Relaxed point defects in SrBa3O4 (R-3m)

Each is one defect in a periodic cell, named by the atoms that it adds and removes. Nearby atoms may have rearranged, and its site needn't be the most stable one. Unless it was free, the lattice is the bulk crystal's, which may come from another functional.

Ba in place of one O atom (Ba22O27Sr7, charge +4), loosely relaxed in r2SCAN:
56
Lattice="9.6159 -3.331 0 7.6927 6.6621 0 1.9232 1.1103 12.6236" pbc="T T T"
Sr 7.774 -0.194 0.018
Sr 11.661 0.175 0.017
Sr 9.393 3.356 0.02
Ba 15.405 2.259 0.348
O 5.754 -1.18 1.403
O 9.67 -1.17 1.441
O 3.891 2.212 1.413
O 7.608 2.207 1.441
O 9.589 5.597 1.411
O 11.538 2.295 1.455
Ba 9.61 1.109 3.004
Ba 1.934 1.094 3.138
Ba 5.741 1.107 3.131
Ba 11.544 4.47 3.137
Ba 7.693 -2.063 3.236
Ba 13.328 1.039 3.212
Ba 7.817 4.365 3.221
O 13.488 3.313 4.633
O 17.274 3.31 4.638
O 5.764 3.357 4.633
O 7.704 -0.026 4.676
O 11.566 0.046 4.674
O 9.567 3.326 4.674
O 3.853 0.006 4.757
Ba 9.635 -1.093 6.312
Ba 3.846 2.219 6.343
Ba 7.692 2.201 6.322
Ba 11.516 2.244 6.322
Ba 15.374 2.22 6.29
Ba 13.449 5.531 6.349
Ba 9.615 5.563 6.339
O 7.757 4.44 7.95
O 15.394 4.389 7.946
O 5.765 1.109 7.995
O 9.605 1.125 7.979
O 13.426 1.112 7.987
O 1.866 1.157 7.954
O 11.558 4.438 7.997
Ba 5.805 3.337 9.444
Ba 3.81 0.031 9.469
Ba 7.676 -0.041 9.472
Ba 11.549 0.048 9.534
Ba 9.642 3.295 9.53
Ba 13.421 3.315 9.522
Ba 17.302 3.321 9.462
O 7.761 1.921 11.148
O 4.099 2.448 11.145
O 13.158 5.66 11.142
O 11.547 2.227 11.233
O 9.729 -1.343 11.485
O 15.552 2.44 11.534
O 9.357 5.599 11.5
Sr 2.55 1.496 12.514
Sr 7.701 3.753 12.514
Sr 14.733 4.757 12.522
Sr 5.784 1.111 12.612

Ba in place of one O atom (Ba22O27Sr7, charge -2), relaxed in r2SCAN:
56
Lattice="9.6159 -3.331 0 7.6927 6.6621 0 1.9232 1.1103 12.6236" pbc="T T T"
Sr 17.307 3.33 0.027
O 5.733 -1.115 1.348
O 9.615 -1.063 1.29
O 3.878 2.238 1.338
O 7.709 2.185 1.345
O 15.36 2.193 1.312
O 9.643 5.52 1.308
O 11.541 2.208 1.386
Ba 7.52 -2.143 2.907
Ba 2.094 1.204 2.919
Ba 7.687 4.237 2.897
Ba 9.652 1.005 3.094
Ba 5.76 1.106 3.056
Ba 13.525 1.179 3.087
Ba 11.434 4.448 3.088
O 5.694 3.237 4.646
O 3.977 -0.034 4.675
O 7.667 0.112 4.662
O 11.618 0.094 4.685
O 9.642 3.22 4.667
Ba 17.305 3.33 4.682
O 13.334 3.362 4.658
Ba 5.879 -1.115 6.26
Ba 3.782 2.155 6.259
Ba 11.547 2.226 6.292
Ba 7.657 2.328 6.255
Ba 15.221 2.131 6.432
Ba 9.783 5.475 6.445
Ba 9.624 -0.909 6.459
O 5.766 1.12 7.939
O 1.963 1.137 8.036
O 13.416 1.081 7.994
O 9.604 1.163 7.989
O 11.588 4.446 7.984
O 15.355 4.483 8.044
O 7.687 4.386 8.061
Ba 17.314 3.331 9.495
Ba 7.677 0.021 9.556
Ba 11.553 -0.002 9.599
Ba 5.766 3.313 9.556
Ba 9.613 3.328 9.574
Ba 13.457 3.343 9.551
Ba 11.554 6.67 9.575
O 9.593 -1.101 11.189
O 3.858 2.216 11.205
O 7.689 2.222 11.193
O 11.549 2.236 11.199
O 15.371 2.22 11.172
O 9.625 5.548 11.187
O 13.473 5.544 11.19
Sr 5.776 1.084 12.603
Sr 9.635 1.125 12.593
Sr 13.461 1.129 12.607
Sr 11.568 4.433 12.603
Sr 15.377 4.422 12.595
Sr 7.655 4.45 12.567

Ba in place of one O atom (Ba22O27Sr7, charge +3, atomic moments summing to 0.3 μB), loosely relaxed in r2SCAN:
56
Lattice="9.6159 -3.331 0 7.6927 6.6621 0 1.9232 1.1103 12.6236" pbc="T T T"
Sr 0.062 0.014 0.01
O 5.68 -1.02 1.319
O 9.793 -1.069 1.385
O 7.687 2.029 1.403
O 3.82 2.214 1.397
O 11.499 2.289 1.387
O 9.71 5.554 1.386
O 15.451 2.292 1.614
Ba 7.666 -1.575 2.585
Ba 8.159 4.075 2.689
Ba 13.147 0.978 2.831
Ba 2 1.037 2.994
Ba 9.714 1.082 3.131
Ba 5.72 1.288 3.115
Ba 11.71 4.472 3.104
Ba 15.587 2.423 4.093
O 7.697 0.038 4.636
O 11.557 -0.068 4.659
O 3.878 0.027 4.667
O 9.682 3.345 4.656
O 5.815 3.432 4.727
O 13.481 3.347 4.754
Ba 5.849 -1.072 6.323
Ba 3.868 2.231 6.34
Ba 11.605 2.23 6.339
Ba 7.715 2.264 6.333
Ba 9.658 -1.028 6.412
Ba 9.767 5.526 6.39
Ba 15.349 2.139 7.153
O 1.935 1.109 7.909
O 9.625 1.109 7.911
O 11.583 4.447 7.919
O 5.807 1.139 7.96
O 7.809 4.436 7.998
O 15.445 4.506 7.998
O 13.371 1.051 8.086
Ba 3.875 0.03 9.534
Ba 9.643 3.367 9.528
Ba 7.702 0.009 9.581
Ba 11.53 -0.006 9.585
Ba 5.781 3.228 9.724
Ba 13.432 3.391 9.664
Ba 17.426 3.385 9.722
O 3.83 2.205 11.195
O 11.569 2.249 11.167
O 15.44 2.245 11.181
O 7.736 2.291 11.188
O 13.475 5.551 11.181
O 9.634 -1.111 11.303
O 9.645 5.553 11.292
Sr 9.616 1.254 12.433
Sr 13.415 1.089 12.532
Sr 11.657 4.438 12.513
Sr 5.795 1.095 12.603
Sr 7.707 4.441 12.596
Sr 15.403 4.488 12.591

Ba in place of one O atom (Ba22O27Sr7, charge +1, atomic moments summing to 1.6 μB), loosely relaxed in r2SCAN:
56
Lattice="9.6159 -3.331 0 7.6927 6.6621 0 1.9232 1.1103 12.6236" pbc="T T T"
Sr 7.688 6.655 0.019
O 5.718 -1.089 1.367
O 9.614 -1.1 1.389
O 7.697 2.151 1.357
O 11.547 2.218 1.402
O 15.383 2.216 1.394
O 3.906 2.25 1.366
O 9.622 5.549 1.406
Ba 7.467 -2.1 2.818
Ba 2.149 1.246 2.819
Ba 7.691 4.169 2.81
Ba 9.664 1.016 3.075
Ba 5.773 1.109 3.074
Ba 13.521 1.193 3.074
Ba 11.437 4.438 3.082
O 3.867 -0.015 4.654
O 7.706 0.02 4.658
O 11.566 0.016 4.693
O 5.748 3.316 4.651
O 9.603 3.311 4.686
O 13.444 3.346 4.69
Ba 17.305 3.343 4.688
Ba 5.878 -1.107 6.279
Ba 3.788 2.135 6.287
Ba 11.537 2.223 6.288
Ba 7.646 2.321 6.284
Ba 9.624 -0.848 6.534
Ba 15.164 2.086 6.522
Ba 9.847 5.431 6.532
O 5.768 1.113 7.938
O 1.926 1.112 7.962
O 13.401 1.079 7.979
O 9.618 1.176 7.991
O 7.696 4.437 7.969
O 11.6 4.421 7.984
O 15.391 4.442 7.955
Ba 17.317 3.335 9.55
Ba 3.86 0.027 9.617
Ba 7.669 0.003 9.595
Ba 11.563 -0.007 9.639
Ba 5.77 3.299 9.591
Ba 9.608 3.326 9.617
Ba 13.455 3.348 9.588
O 9.6 -1.107 11.194
O 3.862 2.222 11.215
O 7.687 2.217 11.184
O 11.554 2.229 11.2
O 15.376 2.217 11.182
O 13.462 5.547 11.198
O 9.632 5.551 11.199
Sr 5.795 1.085 12.589
Sr 9.631 1.128 12.574
Sr 13.465 1.159 12.591
Sr 7.657 4.446 12.561
Sr 11.579 4.43 12.591
Sr 15.364 4.41 12.574

Ba in place of one O atom (Ba22O27Sr7, charge -1, atomic moments summing to 0.6 μB), loosely relaxed in r2SCAN:
56
Lattice="9.6159 -3.331 0 7.6927 6.6621 0 1.9232 1.1103 12.6236" pbc="T T T"
Sr 7.693 6.649 0.018
O 9.619 -1.108 1.35
O 3.874 2.238 1.347
O 15.367 2.2 1.313
O 9.651 5.519 1.323
O 5.73 -1.115 1.351
O 7.696 2.171 1.357
O 11.54 2.204 1.385
Ba 7.493 -2.12 2.854
Ba 2.12 1.23 2.876
Ba 7.678 4.221 2.889
Ba 9.654 1.016 3.089
Ba 5.766 1.108 3.06
Ba 13.531 1.184 3.075
Ba 11.43 4.435 3.074
O 5.686 3.23 4.648
O 3.869 -0.041 4.66
O 7.653 0.101 4.655
O 11.625 0.097 4.679
O 9.656 3.229 4.672
Ba 17.328 3.343 4.674
O 13.442 3.374 4.665
Ba 5.881 -1.102 6.27
Ba 3.778 2.151 6.275
Ba 11.543 2.222 6.285
Ba 7.655 2.317 6.257
Ba 9.632 -0.896 6.457
Ba 15.183 2.099 6.469
Ba 9.813 5.459 6.483
O 5.774 1.125 7.943
O 1.949 1.128 8.036
O 13.421 1.08 7.994
O 9.619 1.171 7.98
O 7.688 4.439 7.993
O 11.579 4.446 7.981
O 15.345 4.476 8.028
Ba 17.309 3.343 9.517
Ba 3.859 0.017 9.589
Ba 7.685 0.011 9.561
Ba 11.553 -0.007 9.605
Ba 5.771 3.307 9.573
Ba 9.605 3.324 9.591
Ba 13.453 3.35 9.566
O 9.601 -1.098 11.195
O 3.862 2.226 11.203
O 7.695 2.222 11.19
O 11.537 2.231 11.205
O 15.366 2.213 11.176
O 9.625 5.544 11.185
O 13.472 5.546 11.191
Sr 5.781 1.078 12.593
Sr 9.633 1.13 12.58
Sr 13.46 1.14 12.593
Sr 11.564 4.433 12.602
Sr 15.372 4.416 12.578
Sr 7.659 4.451 12.574

Sr in place of one O atom (Ba21O27Sr8, charge +2), relaxed in r2SCAN:
56
Lattice="9.6159 -3.331 0 7.6927 6.6621 0 1.9232 1.1103 12.6236" pbc="T T T"
Sr 3.849 -0.002 0.042
Sr 9.454 3.322 0.045
Sr 7.778 -0.126 0.059
Sr 11.604 0.145 0.051
Sr 5.782 2.75 0.148
Sr 12.94 3.603 0.133
Sr 0.503 0.333 0.152
O 3.81 2.149 1.442
O 5.726 -1.071 1.46
O 9.728 -1.047 1.475
O 7.682 2.114 1.462
O 11.442 2.302 1.455
O 9.674 5.557 1.451
Ba 9.612 1.126 3.081
Ba 7.683 -2.197 3.188
Ba 1.968 1.134 3.188
Ba 5.755 1.076 3.2
Ba 13.397 1.105 3.162
Ba 7.735 4.413 3.163
Ba 11.508 4.476 3.178
O 7.687 0.003 4.672
O 11.562 -0.014 4.716
O 9.627 3.325 4.732
O 13.463 3.326 4.684
O 17.293 3.307 4.706
O 5.748 3.362 4.659
O 3.854 0.008 4.764
Ba 9.617 -1.034 6.265
Ba 15.332 2.185 6.254
Ba 9.656 5.52 6.285
Ba 3.871 2.225 6.39
Ba 7.684 2.199 6.37
Ba 11.536 2.222 6.374
Ba 13.454 5.546 6.394
O 1.939 1.162 7.904
O 7.707 4.382 7.886
O 15.351 4.454 7.905
O 5.775 1.104 8.027
O 9.611 1.096 7.976
O 13.484 1.128 8.004
O 11.52 4.45 7.992
Ba 17.305 3.311 9.026
Ba 7.706 -0.032 9.586
Ba 11.55 0.009 9.585
Ba 9.617 3.305 9.592
Ba 13.441 3.335 9.582
Ba 5.792 3.354 9.581
Ba 11.507 6.674 9.586
O 7.718 2.084 11.224
O 11.542 2.225 11.232
O 3.957 2.317 11.219
O 9.535 5.511 11.245
O 13.325 5.605 11.216
O 9.703 -1.142 11.264
O 15.389 2.329 11.266
Sr 17.319 3.347 12.017

Sr in place of one O atom (Ba21O27Sr8, charge +4), loosely relaxed in r2SCAN:
56
Lattice="9.6159 -3.331 0 7.6927 6.6621 0 1.9232 1.1103 12.6236" pbc="T T T"
Sr 7.766 -0.181 0.025
Sr 3.868 0.005 0.005
Sr 11.654 0.158 0.024
Sr 9.405 3.352 0.029
Sr 15.395 2.283 0.078
O 5.759 -1.177 1.42
O 9.665 -1.163 1.446
O 3.888 2.206 1.428
O 7.622 2.196 1.447
O 9.611 5.596 1.428
O 11.516 2.285 1.462
Ba 9.606 1.11 3.012
Ba 1.939 1.1 3.145
Ba 5.747 1.1 3.14
Ba 11.534 4.467 3.145
Ba 7.698 -2.101 3.21
Ba 13.356 1.055 3.183
Ba 7.793 4.374 3.192
O 13.483 3.313 4.64
O 17.28 3.307 4.648
O 5.765 3.357 4.633
O 7.704 -0.065 4.661
O 11.601 0.066 4.66
O 9.536 3.337 4.661
O 3.855 0.005 4.765
Ba 9.642 -1.087 6.294
Ba 3.853 2.219 6.349
Ba 7.685 2.199 6.318
Ba 11.521 2.242 6.33
Ba 15.366 2.213 6.274
Ba 9.619 5.551 6.322
Ba 13.457 5.529 6.358
O 1.873 1.145 7.945
O 7.743 4.424 7.944
O 15.409 4.408 7.94
O 5.77 1.111 8.013
O 9.6 1.127 7.983
O 13.428 1.113 7.993
O 11.562 4.438 8.004
Ba 17.304 3.313 9.383
Ba 3.814 0.023 9.487
Ba 7.682 -0.042 9.506
Ba 11.546 0.038 9.545
Ba 5.798 3.331 9.47
Ba 9.642 3.293 9.539
Ba 13.426 3.312 9.531
O 7.755 1.974 11.167
O 11.55 2.23 11.234
O 4.067 2.421 11.169
O 13.193 5.647 11.157
O 9.707 -1.336 11.467
O 15.567 2.438 11.548
O 9.362 5.64 11.525
Sr 2.523 1.465 12.554
Sr 7.702 3.802 12.559
Sr 14.752 4.74 12.567

Sr in place of one O atom (Ba21O27Sr8, charge -2), loosely relaxed in r2SCAN:
56
Lattice="9.6159 -3.331 0 7.6927 6.6621 0 1.9232 1.1103 12.6236" pbc="T T T"
Sr 17.305 3.331 0.018
O 9.614 -1.069 1.299
O 15.362 2.191 1.318
O 9.642 5.525 1.314
O 5.77 -1.132 1.373
O 3.844 2.218 1.366
O 7.705 2.226 1.377
O 11.542 2.209 1.38
Ba 7.689 4.306 2.941
Ba 7.579 -2.177 2.953
Ba 5.761 1.104 3.045
Ba 2.031 1.167 2.965
Ba 9.642 1.024 3.079
Ba 13.512 1.162 3.074
Ba 11.459 4.444 3.072
O 5.712 3.25 4.642
O 3.955 -0.024 4.668
O 7.666 0.086 4.659
O 11.602 0.077 4.673
O 9.64 3.243 4.656
Sr 17.299 3.332 4.667
O 13.357 3.353 4.654
Ba 5.851 -1.115 6.264
Ba 3.794 2.174 6.264
Ba 11.544 2.225 6.283
Ba 7.671 2.307 6.258
Ba 9.624 -0.976 6.406
Ba 15.285 2.164 6.382
Ba 9.726 5.508 6.392
O 5.768 1.12 7.946
O 1.959 1.142 8.021
O 9.613 1.123 7.966
O 13.446 1.112 7.968
O 7.693 4.388 8.048
O 11.552 4.453 7.964
O 15.349 4.478 8.031
Ba 5.761 3.323 9.547
Ba 17.313 3.336 9.497
Ba 7.686 0.014 9.551
Ba 11.553 -0.004 9.58
Ba 9.616 3.333 9.564
Ba 13.465 3.341 9.555
Ba 11.546 6.668 9.56
O 9.609 -1.092 11.18
O 3.853 2.213 11.194
O 7.691 2.225 11.199
O 11.539 2.229 11.192
O 15.377 2.219 11.175
O 9.618 5.54 11.175
O 13.472 5.554 11.188
Sr 5.765 1.098 12.605
Sr 9.631 1.111 12.602
Sr 13.457 1.121 12.608
Sr 7.678 4.449 12.576
Sr 11.557 4.435 12.603
Sr 15.382 4.426 12.595

Sr in place of one O atom (Ba21O27Sr8, charge +3, atomic moments summing to 0.3 μB), loosely relaxed in r2SCAN:
56
Lattice="9.6159 -3.331 0 7.6927 6.6621 0 1.9232 1.1103 12.6236" pbc="T T T"
Sr 7.776 -0.14 0.045
Sr 3.859 0.001 0.029
Sr 11.609 0.142 0.035
Sr 9.441 3.323 0.042
Sr 0.55 0.345 0.073
Sr 5.799 2.712 0.069
Sr 12.871 3.605 0.065
O 5.737 -1.115 1.441
O 3.847 2.178 1.439
O 9.698 -1.091 1.468
O 7.669 2.144 1.461
O 11.456 2.282 1.462
O 9.654 5.579 1.451
Ba 9.607 1.12 3.076
Ba 7.689 -2.139 3.172
Ba 1.959 1.128 3.188
Ba 5.761 1.079 3.189
Ba 13.375 1.064 3.159
Ba 7.766 4.395 3.169
Ba 11.517 4.462 3.183
O 5.759 3.355 4.648
O 7.683 -0.036 4.695
O 11.581 0.035 4.715
O 9.583 3.328 4.714
O 13.469 3.323 4.664
O 17.292 3.31 4.679
O 3.855 0.006 4.759
Ba 15.34 2.201 6.248
Ba 9.631 -1.052 6.263
Ba 9.649 5.533 6.296
Ba 3.863 2.221 6.384
Ba 7.685 2.208 6.351
Ba 11.533 2.229 6.359
Ba 13.462 5.544 6.39
O 1.904 1.144 7.911
O 7.715 4.413 7.905
O 15.388 4.436 7.906
O 5.774 1.115 8.04
O 9.601 1.107 7.983
O 13.471 1.121 7.995
O 11.533 4.453 8.003
Ba 17.299 3.315 9.153
Ba 5.795 3.352 9.547
Ba 7.699 -0.04 9.562
Ba 11.55 0.022 9.564
Ba 9.628 3.306 9.568
Ba 13.443 3.324 9.559
Ba 11.504 6.677 9.552
O 7.734 2.038 11.208
O 11.541 2.228 11.229
O 3.997 2.361 11.207
O 13.269 5.62 11.197
O 9.737 -1.194 11.316
O 9.472 5.523 11.341
O 15.418 2.386 11.356
Sr 17.313 3.361 12.228

Sr in place of one O atom (Ba21O27Sr8, charge -1, atomic moments summing to 0.5 μB), loosely relaxed in r2SCAN:
56
Lattice="9.6159 -3.331 0 7.6927 6.6621 0 1.9232 1.1103 12.6236" pbc="T T T"
Sr 7.693 6.653 0.006
O 9.615 -1.105 1.348
O 15.37 2.198 1.322
O 9.651 5.526 1.33
O 5.777 -1.137 1.382
O 3.835 2.213 1.378
O 7.691 2.217 1.385
O 11.54 2.207 1.384
Ba 7.556 -2.153 2.91
Ba 2.058 1.195 2.926
Ba 7.683 4.29 2.937
Ba 9.641 1.037 3.076
Ba 5.767 1.108 3.054
Ba 13.515 1.165 3.067
Ba 11.455 4.434 3.067
O 5.708 3.248 4.648
O 3.859 -0.031 4.66
O 7.656 0.076 4.656
O 11.604 0.079 4.671
O 9.653 3.251 4.664
Sr 17.307 3.347 4.68
O 13.453 3.363 4.663
Ba 5.856 -1.104 6.271
Ba 3.794 2.171 6.274
Ba 11.541 2.223 6.283
Ba 7.669 2.296 6.261
Ba 9.631 -0.966 6.405
Ba 15.253 2.136 6.413
Ba 9.751 5.484 6.428
O 5.772 1.123 7.942
O 1.947 1.13 8.016
O 9.624 1.127 7.95
O 13.467 1.114 7.957
O 7.693 4.431 7.99
O 11.537 4.461 7.952
O 15.339 4.47 8.015
Ba 17.308 3.343 9.516
Ba 3.857 0.015 9.571
Ba 7.691 0.007 9.55
Ba 11.554 -0.003 9.578
Ba 5.771 3.314 9.561
Ba 9.608 3.323 9.574
Ba 13.452 3.346 9.557
O 9.618 -1.09 11.183
O 3.861 2.221 11.194
O 7.694 2.226 11.195
O 11.532 2.228 11.198
O 15.366 2.216 11.173
O 9.615 5.536 11.172
O 13.472 5.551 11.188
Sr 5.776 1.087 12.598
Sr 9.631 1.12 12.587
Sr 13.455 1.135 12.596
Sr 11.554 4.438 12.606
Sr 15.375 4.417 12.583
Sr 7.675 4.451 12.58
